Relaxed structures: Cu9Al4 with Pd on 11 of 36 Cu sites

The cell and atoms relaxed within their starting symmetry. The learned potential PET-MAD chose the sites of any additives.

The crystal (Al16Cu25Pd11), relaxed in r2SCAN:
{"group": "Cm", "cell": {"a": 12.621, "b": 12.225, "c": 8.794, "beta": 90.47}, "sites": [["Al", "2a", 0.1119, 0, 0.8955], ["Al", "2a", 0.1947, 0, 0.4647], ["Al", "2a", 0.3061, 0.5, 0.4664], ["Al", "2a", 0.3808, 0.5, 0.893], ["Al", "4b", 0.0022, 0.1855, 0.5372], ["Al", "4b", 0.1414, 0.3251, 0.8059], ["Al", "4b", 0.1706, 0.3621, 0.1848], ["Al", "4b", 0.3283, 0.1354, 0.1829], ["Al", "4b", 0.3651, 0.173, 0.8012], ["Al", "4b", 0.498, 0.3695, 0.139], ["Cu", "2a", 0.1047, 0.5, 0.3872], ["Cu", "2a", 0.1639, 0.5, 0.6621], ["Cu", "2a", 0.1656, 0, 0.1733], ["Cu", "2a", 0.3303, 0.5, 0.1793], ["Cu", "2a", 0.339, 0, 0.6591], ["Cu", "2a", 0.3978, 0, 0.3873], ["Cu", "2a", 0.498, 0, 0.142], ["Cu", "2a", 0.4986, 0, 0.84], ["Cu", "2a", 0.4991, 0.5, 0.6632], ["Cu", "4b", 0.0017, 0.3919, 0.598], ["Cu", "4b", 0.0021, 0.1693, 0.8412], ["Cu", "4b", 0.003, 0.3258, 0.0138], ["Cu", "4b", 0.1554, 0.1717, 0.3194], ["Cu", "4b", 0.1679, 0.1768, 0.0109], ["Cu", "4b", 0.1748, 0.3236, 0.4961], ["Cu", "4b", 0.3245, 0.1731, 0.4951], ["Cu", "4b", 0.344, 0.3278, 0.3256], ["Pd", "2a", 0.0003, 0, 0.366], ["Pd", "2a", 0.1833, 0.5, 0.9646], ["Pd", "2a", 0.3098, 0, 0.9593], ["Pd", "4b", 0.1753, 0.1359, 0.6904], ["Pd", "4b", 0.3257, 0.3139, 0.0098], ["Pd", "4b", 0.328, 0.3615, 0.6826], ["Pd", "4b", 0.4999, 0.1849, 0.3146]]}
